Relaxed structures: Fd-3m SrPd2(110) on Cmcm BaPd(010)

3 cells of SrPd2(110) on 6 of BaPd(010), with [1-1-2] along [001]; the film is strained by −2.8% and −3.9% in the plane and +3.9% along its normal. The learned potential PET-MAD placed the film on the substrate, for up to three pairs of terminations. DFT then relaxed up to 6 Å on each side of the interface, with the rest of the substrate held and the rest of the film rigid, and the same atoms of each slab alone.

The interface (24 Ba, 84 Pd and 30 Sr atoms), relaxed in r2SCAN+rVV10:
138
Lattice="0 9.2219 0 -13.1841 0 0 0 0 38.4" pbc="T T F"
Ba -10.986 1.16 7.315
Ba -6.592 1.16 7.315
Ba -2.197 1.16 7.315
Ba -10.986 5.771 7.315
Ba -6.592 5.771 7.315
Ba -2.197 5.771 7.315
Pd -8.793 3.467 8.294
Pd -4.398 3.467 8.294
Pd -0.003 3.467 8.294
Pd -8.793 8.078 8.294
Pd -4.398 8.078 8.294
Pd -0.003 8.078 8.294
Pd -13.181 1.16 9.795
Pd -8.786 1.16 9.795
Pd -4.391 1.16 9.795
Pd -13.181 5.771 9.795
Pd -8.786 5.771 9.795
Pd -4.391 5.771 9.795
Ba -10.989 3.462 10.634
Ba -6.594 3.462 10.634
Ba -2.2 3.462 10.634
Ba -10.989 8.073 10.634
Ba -6.594 8.073 10.634
Ba -2.2 8.073 10.634
Ba -0.002 1.156 13.021
Ba -0.003 5.767 13.093
Ba -8.638 1.133 13.318
Ba -4.549 1.177 13.316
Ba -4.496 5.711 13.264
Ba -8.692 5.821 13.261
Pd -11.016 3.511 13.792
Pd -2.173 8.022 13.793
Pd -2.2 3.47 13.874
Pd -10.989 8.065 13.873
Pd -6.56 3.508 14.541
Pd -6.629 8.018 14.542
Pd -2.213 1.097 15.355
Pd -10.974 1.216 15.357
Pd -11.192 5.774 15.507
Pd -1.998 5.761 15.511
Pd -6.595 1.152 16.285
Ba -9.085 3.641 16.262
Pd -6.593 5.763 16.326
Ba -4.104 7.895 16.261
Ba -0.108 3.276 16.392
Ba -13.079 8.259 16.393
Ba -4.054 3.479 16.535
Ba -9.135 8.05 16.534
Pd -2.209 0.549 18.026
Pd -10.982 1.756 18.028
Pd -6.642 3.358 18.025
Pd -6.55 8.164 18.025
Pd -2.105 5.229 18.168
Pd -11.088 6.295 18.167
Pd -6.597 5.761 19.258
Sr -8.29 1.069 19.373
Sr -4.903 1.232 19.374
Pd -0.004 1.151 19.499
Pd -2.163 2.777 19.488
Pd -11.03 8.747 19.488
Sr -12.632 4.175 19.618
Sr -9.266 4.309 19.602
Pd -4.397 4.259 19.562
Sr -3.928 7.213 19.601
Pd -8.796 7.263 19.561
Sr -0.562 7.349 19.616
Pd -2.231 0.4 20.888
Pd -10.963 1.901 20.889
Pd -6.625 3.48 20.894
Pd -6.57 8.043 20.894
Pd -2.195 5.001 20.991
Pd -10.999 6.522 20.99
Pd -6.597 1.15 22.304
Pd -8.789 2.686 22.348
Sr -3.886 2.653 22.324
Pd -4.405 8.836 22.347
Sr -9.307 8.869 22.322
Sr -0.563 2.686 22.371
Pd -10.993 4.206 22.368
Sr -8.239 5.766 22.382
Sr -4.955 5.756 22.381
Pd -0.005 5.761 22.394
Pd -2.201 7.317 22.367
Sr -12.631 8.836 22.371
Pd -2.203 0.382 23.774
Pd -10.991 1.919 23.774
Pd -6.598 3.456 23.774
Pd -2.202 4.993 23.774
Pd -10.992 6.53 23.774
Pd -6.597 8.067 23.774
Sr -8.259 1.125 25.214
Pd -0.003 1.147 25.213
Sr -4.937 1.175 25.215
Pd -2.199 2.688 25.214
Sr -12.654 4.199 25.214
Sr -9.332 4.249 25.215
Pd -4.398 4.221 25.213
Pd -6.594 5.762 25.214
Pd -8.792 7.295 25.213
Sr -3.864 7.272 25.214
Sr -0.543 7.323 25.215
Pd -10.988 8.836 25.214
Pd -2.217 0.358 26.619
Pd -10.974 1.943 26.618
Pd -6.612 3.432 26.619
Pd -2.185 5.017 26.618
Pd -11.007 6.506 26.619
Pd -6.579 8.091 26.618
Sr -3.872 2.648 28.037
Sr -0.536 2.723 28.035
Sr -8.266 5.722 28.037
Sr -4.931 5.797 28.035
Sr -12.661 8.796 28.037
Sr -9.325 8.871 28.035
Pd -6.594 1.151 28.096
Pd -8.792 2.687 28.095
Pd -10.989 4.225 28.096
Pd -0.003 5.761 28.095
Pd -2.199 7.299 28.096
Pd -4.397 8.835 28.095
Pd -2.276 0.283 29.586
Pd -10.912 2.018 29.588
Pd -6.671 3.357 29.586
Pd -2.123 5.092 29.588
Pd -11.066 6.431 29.586
Pd -6.518 8.166 29.588
Pd -0.002 1.149 30.706
Pd -2.202 2.687 30.737
Pd -4.397 4.223 30.706
Pd -6.597 5.761 30.737
Pd -8.791 7.297 30.706
Pd -10.991 8.835 30.737
Sr -8.402 0.921 31.125
Sr -4.788 1.385 31.135
Sr -12.797 3.995 31.125
Sr -9.183 4.459 31.135
Sr -4.008 7.069 31.125
Sr -0.394 7.533 31.135

The strained slab of Fd-3m SrPd2(110) alone (60 Pd and 30 Sr atoms), relaxed in r2SCAN+rVV10:
90
Lattice="0 9.2219 0 -13.1841 0 0 0 0 25.92" pbc="T T F"
Pd -2.192 0.399 6.506
Pd -11.002 1.889 6.503
Pd -6.589 3.474 6.506
Pd -2.213 4.963 6.503
Pd -10.981 6.547 6.506
Pd -6.606 8.037 6.503
Sr -8.329 1.024 7.441
Sr -12.724 4.098 7.439
Sr -3.934 7.173 7.442
Sr -4.867 1.264 7.456
Sr -9.263 4.335 7.466
Sr -0.472 7.411 7.46
Pd -0.004 1.145 7.93
Pd -2.202 2.683 7.939
Pd -4.399 4.219 7.929
Pd -6.596 5.757 7.939
Pd -8.793 7.293 7.93
Pd -10.991 8.831 7.939
Pd -2.252 0.307 9.207
Pd -10.94 1.987 9.205
Pd -6.646 3.381 9.207
Pd -2.151 5.061 9.204
Pd -11.041 6.455 9.208
Pd -6.545 8.136 9.205
Pd -6.596 1.147 10.645
Sr -3.879 2.64 10.586
Pd -8.793 2.685 10.64
Sr -0.522 2.731 10.581
Pd -10.99 4.221 10.645
Sr -8.272 5.715 10.588
Sr -4.916 5.805 10.581
Pd -0.004 5.759 10.64
Pd -2.201 7.295 10.644
Sr -12.668 8.788 10.586
Pd -4.398 8.833 10.641
Sr -9.311 8.879 10.581
Pd -2.201 0.379 12.04
Pd -10.989 1.916 12.04
Pd -6.595 3.454 12.04
Pd -2.2 4.99 12.04
Pd -10.99 6.527 12.04
Pd -6.595 8.064 12.04
Sr -8.257 1.122 13.48
Pd -0.001 1.144 13.479
Sr -4.935 1.172 13.481
Pd -2.197 2.685 13.48
Sr -12.652 4.196 13.48
Sr -9.33 4.246 13.481
Pd -4.396 4.218 13.479
Pd -6.592 5.759 13.48
Pd -8.79 7.292 13.479
Sr -3.862 7.27 13.48
Sr -0.54 7.32 13.481
Pd -10.986 8.833 13.48
Pd -2.215 0.355 14.885
Pd -10.972 1.94 14.884
Pd -6.61 3.429 14.885
Pd -2.182 5.014 14.884
Pd -11.004 6.503 14.885
Pd -6.577 8.088 14.884
Sr -3.869 2.646 16.303
Sr -0.534 2.72 16.301
Sr -8.264 5.719 16.303
Sr -4.928 5.794 16.301
Sr -12.659 8.793 16.303
Sr -9.323 8.868 16.301
Pd -6.592 1.148 16.362
Pd -8.79 2.684 16.361
Pd -10.986 4.222 16.362
Pd -0.001 5.758 16.361
Pd -2.197 7.296 16.362
Pd -4.395 8.832 16.361
Pd -2.274 0.28 17.852
Pd -10.91 2.016 17.854
Pd -6.669 3.354 17.852
Pd -2.121 5.09 17.854
Pd -11.063 6.428 17.852
Pd -6.515 8.164 17.854
Pd 0 1.147 18.973
Pd -2.2 2.684 19.003
Pd -4.395 4.221 18.973
Pd -6.595 5.758 19.003
Pd -8.789 7.295 18.973
Pd -10.989 8.832 19.003
Sr -8.4 0.918 19.391
Sr -4.786 1.383 19.401
Sr -12.795 3.992 19.391
Sr -9.181 4.457 19.401
Sr -4.006 7.066 19.391
Sr -0.391 7.53 19.401

The interface (24 Ba, 84 Pd and 30 Sr atoms), relaxed in r2SCAN+rVV10:
138
Lattice="0 9.2219 0 -13.1841 0 0 0 0 38.4" pbc="T T F"
Ba -10.986 1.16 6.816
Ba -6.592 1.16 6.816
Ba -2.197 1.16 6.816
Ba -10.986 5.771 6.816
Ba -6.592 5.771 6.816
Ba -2.197 5.771 6.816
Pd -8.793 3.467 7.796
Pd -4.398 3.467 7.796
Pd -0.003 3.467 7.796
Pd -8.793 8.078 7.796
Pd -4.398 8.078 7.796
Pd -0.003 8.078 7.796
Pd -13.181 1.16 9.297
Pd -8.786 1.16 9.297
Pd -4.391 1.16 9.297
Pd -13.181 5.771 9.297
Pd -8.786 5.771 9.297
Pd -4.391 5.771 9.297
Ba -10.989 3.462 10.136
Ba -6.594 3.462 10.136
Ba -2.2 3.462 10.136
Ba -10.989 8.073 10.136
Ba -6.594 8.073 10.136
Ba -2.2 8.073 10.136
Ba -8.72 1.173 12.521
Ba -0.15 1.193 12.692
Ba -8.78 5.754 12.665
Ba -4.332 5.793 12.739
Ba -0.072 5.766 12.736
Ba -4.274 1.048 12.79
Pd -10.895 8.001 13.346
Pd -6.52 3.413 13.381
Pd -11.06 3.656 13.451
Pd -6.633 8.047 13.455
Pd -2.178 3.504 13.609
Pd -2.212 8.026 13.747
Pd -10.99 1.211 14.582
Pd -6.71 5.651 14.947
Pd -6.51 1.16 14.964
Pd -10.845 5.838 15.204
Pd -2.166 5.866 15.579
Ba -12.888 8.096 15.697
Pd -2.18 0.842 15.774
Ba -8.904 3.254 15.834
Ba -4.233 3.426 15.816
Ba -8.74 8.363 15.96
Ba -0.058 3.546 16.087
Ba -4.825 7.779 16.151
Pd -6.515 1.613 17.605
Pd -2.103 7.878 17.572
Pd -10.877 4.887 17.712
Pd -2.228 5.314 18.544
Sr -3.845 0.821 18.896
Sr -0.467 0.992 18.905
Pd -10.937 2.376 18.904
Pd -8.777 0.8 18.96
Sr -12.758 6.806 19.03
Pd -6.565 8.472 18.982
Sr -8.255 3.813 19.142
Pd -13.158 3.913 19.129
Sr -4.945 4.102 19.125
Sr -9.284 7.012 19.138
Pd -4.336 6.983 19.105
Pd -10.988 0.048 20.359
Pd -6.565 1.587 20.405
Pd -2.237 3.207 20.384
Pd -2.114 7.706 20.386
Pd -10.93 4.621 20.494
Pd -6.568 6.248 20.5
Pd -2.163 0.836 21.761
Sr -12.64 2.316 21.85
Pd -4.373 2.371 21.826
Pd -10.965 6.97 21.838
Pd -13.152 8.511 21.812
Sr -4.87 8.565 21.842
Sr -9.338 2.338 21.895
Pd -6.569 3.895 21.853
Pd -8.757 5.436 21.892
Sr -0.514 5.431 21.91
Sr -3.8 5.451 21.907
Sr -8.204 8.509 21.886
Pd -10.961 0.046 23.269
Pd -6.561 1.596 23.276
Pd -2.173 3.108 23.271
Pd -10.961 4.672 23.296
Pd -6.554 6.198 23.3
Pd -2.158 7.761 23.264
Pd -8.758 0.818 24.704
Sr -3.83 0.795 24.705
Sr -0.508 0.846 24.706
Pd -10.954 2.359 24.705
Pd -13.153 3.892 24.704
Sr -8.225 3.869 24.705
Sr -4.903 3.92 24.706
Pd -2.165 5.433 24.705
Sr -12.62 6.943 24.705
Sr -9.298 6.994 24.706
Pd -4.363 6.966 24.704
Pd -6.559 8.507 24.705
Pd -10.957 0.053 26.143
Pd -6.563 1.59 26.143
Pd -2.168 3.127 26.143
Pd -10.958 4.664 26.143
Pd -6.562 6.201 26.143
Pd -2.169 7.738 26.143
Sr -9.299 2.381 27.544
Sr -0.51 5.455 27.544
Sr -4.904 8.529 27.544
Pd -2.161 0.835 27.57
Sr -12.646 2.295 27.608
Pd -4.354 2.364 27.569
Pd -6.555 3.909 27.57
Pd -8.749 5.438 27.569
Sr -3.857 5.369 27.608
Pd -10.95 6.983 27.57
Sr -8.251 8.443 27.608
Pd -13.144 8.512 27.569
Pd -6.527 1.635 28.938
Pd -10.921 4.71 28.938
Pd -2.132 7.783 28.938
Pd -2.225 3.052 29.069
Pd -6.62 6.126 29.069
Pd -11.014 9.2 29.069
Pd -8.772 0.842 30.25
Pd -13.166 3.916 30.25
Pd -4.377 6.99 30.25
Pd -10.955 2.347 30.273
Pd -2.166 5.421 30.273
Pd -6.56 8.495 30.273
Sr -3.908 0.721 30.556
Sr -8.303 3.795 30.556
Sr -12.698 6.869 30.556
Sr -0.357 1.1 30.849
Sr -4.752 4.174 30.849
Sr -9.147 7.248 30.849
Pd -6.521 1.671 31.613
Pd -10.916 4.745 31.613
Pd -2.126 7.819 31.613

The strained slab of Fd-3m SrPd2(110) alone (60 Pd and 30 Sr atoms), relaxed in r2SCAN+rVV10:
90
Lattice="0 9.2219 0 -13.1841 0 0 0 0 26.88" pbc="T T F"
Pd -6.507 1.669 6.526
Pd -10.903 4.743 6.526
Pd -2.113 7.817 6.527
Sr -0.352 1.077 7.33
Sr -4.748 4.152 7.329
Sr -9.141 7.224 7.33
Sr -3.888 0.724 7.594
Sr -8.284 3.796 7.591
Sr -12.678 6.871 7.593
Pd -8.759 0.836 7.9
Pd -10.942 2.349 7.885
Pd -13.154 3.911 7.901
Pd -2.152 5.423 7.885
Pd -4.364 6.985 7.901
Pd -6.547 8.497 7.885
Pd -2.222 3.044 9.102
Pd -6.616 6.117 9.101
Pd -11.011 9.191 9.102
Pd -6.51 1.639 9.2
Pd -10.904 4.713 9.2
Pd -2.115 7.787 9.2
Sr -12.637 2.291 10.541
Sr -3.848 5.365 10.54
Sr -8.243 8.439 10.54
Pd -2.161 0.821 10.587
Sr -9.289 2.371 10.597
Pd -4.354 2.352 10.586
Pd -6.556 3.895 10.586
Pd -8.748 5.426 10.586
Sr -0.5 5.445 10.597
Pd -10.95 6.968 10.587
Pd -13.143 8.5 10.586
Sr -4.895 8.519 10.597
Pd -10.951 0.041 12.018
Pd -6.561 1.583 12.017
Pd -2.162 3.114 12.018
Pd -10.955 4.657 12.017
Pd -6.556 6.188 12.018
Pd -2.166 7.73 12.017
Pd -8.752 0.813 13.432
Sr -3.824 0.79 13.432
Sr -0.502 0.841 13.433
Pd -10.948 2.354 13.432
Pd -13.147 3.887 13.432
Sr -8.219 3.864 13.432
Sr -4.897 3.915 13.433
Pd -2.159 5.428 13.432
Sr -12.614 6.938 13.432
Sr -9.292 6.989 13.433
Pd -4.358 6.961 13.432
Pd -6.554 8.502 13.432
Pd -10.951 0.048 14.87
Pd -6.558 1.585 14.87
Pd -2.162 3.122 14.87
Pd -10.952 4.659 14.87
Pd -6.557 6.196 14.87
Pd -2.163 7.733 14.87
Pd -2.155 0.83 16.298
Sr -12.64 2.29 16.335
Sr -9.293 2.376 16.272
Pd -4.348 2.359 16.297
Pd -6.55 3.904 16.298
Pd -8.743 5.433 16.297
Sr -3.851 5.364 16.335
Sr -0.504 5.45 16.272
Pd -10.944 6.978 16.298
Sr -8.246 8.438 16.335
Pd -13.138 8.507 16.297
Sr -4.899 8.524 16.272
Pd -6.521 1.63 17.665
Pd -10.915 4.704 17.665
Pd -2.126 7.778 17.665
Pd -2.219 3.047 17.796
Pd -6.614 6.121 17.796
Pd -11.009 9.195 17.796
Pd -8.766 0.837 18.977
Pd -10.949 2.342 19
Pd -13.161 3.911 18.977
Pd -2.16 5.416 19
Pd -4.371 6.985 18.977
Pd -6.554 8.49 19
Sr -3.902 0.716 19.284
Sr -8.297 3.79 19.284
Sr -12.692 6.864 19.284
Sr -0.352 1.095 19.576
Sr -4.746 4.169 19.576
Sr -9.141 7.243 19.576
Pd -6.515 1.667 20.34
Pd -10.91 4.74 20.34
Pd -2.12 7.814 20.34

The interface (24 Ba, 84 Pd and 30 Sr atoms), relaxed in r2SCAN+rVV10:
138
Lattice="0 9.2219 0 -13.1841 0 0 0 0 38.4" pbc="T T F"
Ba -10.986 1.16 7.031
Ba -6.592 1.16 7.031
Ba -2.197 1.16 7.031
Ba -10.986 5.771 7.031
Ba -6.592 5.771 7.031
Ba -2.197 5.771 7.031
Pd -8.793 3.467 8.01
Pd -4.398 3.467 8.01
Pd -0.003 3.467 8.01
Pd -8.793 8.078 8.01
Pd -4.398 8.078 8.01
Pd -0.003 8.078 8.01
Pd -13.181 1.16 9.511
Pd -8.786 1.16 9.511
Pd -4.391 1.16 9.511
Pd -13.181 5.771 9.511
Pd -8.786 5.771 9.511
Pd -4.391 5.771 9.511
Ba -10.989 3.462 10.35
Ba -6.594 3.462 10.35
Ba -2.2 3.462 10.35
Ba -10.989 8.073 10.35
Ba -6.594 8.073 10.35
Ba -2.2 8.073 10.35
Ba -4.378 5.679 12.828
Ba -8.809 5.86 12.827
Ba -0.004 1.156 12.862
Ba -4.443 1.109 12.995
Ba -8.745 1.193 12.982
Ba 0 5.768 12.973
Pd -2.215 3.419 13.704
Pd -11.005 3.533 13.652
Pd -6.564 3.459 13.735
Pd -2.185 7.998 13.659
Pd -10.974 8.115 13.703
Pd -6.622 8.076 13.749
Pd -2.31 0.945 15.342
Pd -10.88 1.365 15.34
Pd -11.17 5.776 15.411
Pd -6.597 5.761 15.404
Pd -2.013 5.758 15.409
Pd -6.589 1.155 15.766
Ba -8.76 3.876 15.908
Ba -4.43 7.621 15.947
Ba -0.192 3.199 16.186
Ba -4.271 3.37 16.177
Ba -8.91 8.164 16.173
Ba -12.994 8.346 16.183
Pd -6.591 5.797 18.302
Sr -2.692 0.073 18.561
Sr -10.494 2.285 18.564
Sr -11.358 5.774 18.634
Sr -1.806 5.799 18.637
Sr -6.942 2.792 18.761
Sr -6.248 8.821 18.757
Pd 0 1.18 18.852
Pd -2.172 2.857 18.881
Pd -4.415 4.35 18.95
Pd -11.012 8.723 18.873
Pd -8.762 7.245 18.959
Pd -8.729 4.854 20.023
Pd -4.449 6.747 20.001
Pd -13.075 3.572 20.056
Pd -0.107 8.009 20.052
Pd -8.787 0.394 20.205
Pd -4.401 1.978 20.202
Pd -10.948 4.25 21.523
Pd -2.236 7.337 21.518
Sr -11.527 1.201 21.609
Pd -6.593 1.185 21.588
Sr -1.659 1.161 21.608
Pd -8.783 2.697 21.569
Sr -6.042 4.261 21.624
Sr -2.689 4.324 21.62
Pd 0 5.793 21.554
Sr -10.494 7.263 21.62
Sr -7.136 7.332 21.621
Pd -4.402 8.894 21.565
Pd -8.784 0.415 23.026
Pd -4.4 1.952 23.027
Pd -13.155 3.497 22.996
Pd -8.784 5.015 22.989
Pd -4.399 6.577 22.988
Pd -0.031 8.09 22.997
Pd -13.181 1.184 24.432
Sr -10.451 2.695 24.431
Sr -7.13 2.745 24.432
Pd -2.195 2.718 24.431
Pd -4.391 4.258 24.432
Sr -11.524 5.819 24.432
Pd -6.59 5.792 24.431
Sr -1.662 5.769 24.431
Pd -8.786 7.332 24.432
Sr -6.057 8.843 24.431
Pd -10.985 8.866 24.431
Sr -2.735 8.893 24.432
Pd -8.79 0.416 25.869
Pd -4.394 1.953 25.869
Pd 0 3.49 25.869
Pd -8.789 5.027 25.869
Pd -4.395 6.564 25.869
Pd 0.001 8.101 25.869
Sr -1.682 1.134 27.314
Sr -11.508 1.234 27.314
Pd -6.591 1.184 27.275
Pd -8.789 2.722 27.269
Sr -6.077 4.208 27.314
Pd -10.986 4.258 27.275
Sr -2.719 4.308 27.314
Pd 0.001 5.796 27.269
Sr -10.472 7.282 27.314
Pd -2.197 7.332 27.275
Sr -7.114 7.382 27.314
Pd -4.394 8.87 27.269
Pd -8.749 0.477 28.688
Pd -4.434 1.892 28.687
Pd -13.143 3.551 28.688
Pd -8.829 4.966 28.687
Pd -4.354 6.625 28.688
Pd -0.04 8.04 28.687
Pd 0 1.185 29.95
Pd -4.394 4.258 29.95
Pd -8.789 7.332 29.95
Pd -2.196 2.72 29.951
Pd -6.591 5.794 29.951
Pd -10.986 8.868 29.951
Sr -10.533 2.589 30.487
Sr -7.05 2.853 30.485
Sr -1.744 5.663 30.487
Sr -11.445 5.927 30.485
Sr -6.139 8.736 30.487
Sr -2.656 9.001 30.485
Pd -8.811 0.389 31.388
Pd -4.38 1.977 31.384
Pd -0.021 3.463 31.388
Pd -8.775 5.051 31.384
Pd -4.416 6.537 31.388
Pd -13.17 8.125 31.384

The strained slab of Fd-3m SrPd2(110) alone (60 Pd and 30 Sr atoms), relaxed in r2SCAN+rVV10:
90
Lattice="0 9.2219 0 -13.1841 0 0 0 0 25.92" pbc="T T F"
Sr -10.586 2.506 6.572
Sr -6.989 2.943 6.558
Sr -1.797 5.579 6.572
Sr -11.385 6.023 6.553
Sr -6.192 8.648 6.565
Sr -2.596 9.096 6.556
Pd 0 1.185 6.939
Pd -4.395 4.259 6.939
Pd -8.79 7.332 6.939
Pd -2.197 2.723 6.973
Pd -6.593 5.794 6.974
Pd -10.986 8.871 6.974
Pd -8.706 0.516 8.088
Pd -4.478 1.852 8.088
Pd -13.102 3.589 8.09
Pd -8.875 4.925 8.087
Pd -4.313 6.664 8.089
Pd -0.083 8.001 8.088
Sr -1.673 1.145 9.62
Sr -11.515 1.219 9.623
Pd -6.592 1.184 9.566
Pd -8.79 2.721 9.563
Sr -6.068 4.22 9.621
Pd -10.988 4.257 9.567
Sr -2.727 4.293 9.623
Pd -0.001 5.795 9.562
Sr -10.462 7.293 9.62
Pd -2.198 7.331 9.566
Sr -7.12 7.368 9.622
Pd -4.395 8.869 9.562
Pd -8.785 0.427 11.02
Pd -4.401 1.941 11.021
Pd -13.18 3.502 11.02
Pd -8.796 5.015 11.021
Pd -4.39 6.576 11.02
Pd -0.007 8.089 11.021
Pd -13.182 1.185 12.446
Sr -10.453 2.696 12.446
Sr -7.131 2.746 12.447
Pd -2.196 2.718 12.445
Pd -4.393 4.259 12.446
Sr -11.526 5.82 12.447
Pd -6.591 5.792 12.445
Sr -1.663 5.77 12.446
Pd -8.787 7.333 12.446
Sr -6.058 8.844 12.446
Pd -10.986 8.866 12.445
Sr -2.736 8.894 12.447
Pd -8.791 0.416 13.883
Pd -4.396 1.953 13.884
Pd -0.002 3.49 13.883
Pd -8.79 5.027 13.884
Pd -4.396 6.564 13.883
Pd -0.001 8.101 13.884
Sr -1.683 1.135 15.328
Sr -11.51 1.235 15.328
Pd -6.593 1.184 15.29
Pd -8.79 2.722 15.283
Sr -6.078 4.209 15.328
Pd -10.988 4.258 15.29
Sr -2.72 4.309 15.328
Pd -0.001 5.796 15.283
Sr -10.473 7.283 15.328
Pd -2.198 7.332 15.29
Sr -7.115 7.383 15.328
Pd -4.395 8.87 15.283
Pd -8.75 0.478 16.702
Pd -4.436 1.893 16.701
Pd -13.145 3.552 16.702
Pd -8.83 4.967 16.701
Pd -4.355 6.626 16.702
Pd -0.041 8.041 16.701
Pd -0.001 1.185 17.964
Pd -2.198 2.72 17.965
Pd -4.396 4.259 17.964
Pd -6.593 5.794 17.965
Pd -8.79 7.333 17.964
Pd -10.987 8.868 17.965
Sr -10.535 2.589 18.502
Sr -7.052 2.853 18.5
Sr -1.745 5.663 18.502
Sr -11.446 5.927 18.5
Sr -6.14 8.737 18.502
Sr -2.657 9.001 18.5
Pd -8.812 0.389 19.402
Pd -4.382 1.978 19.398
Pd -0.023 3.463 19.402
Pd -8.777 5.052 19.398
Pd -4.418 6.537 19.402
Pd -13.171 8.126 19.398
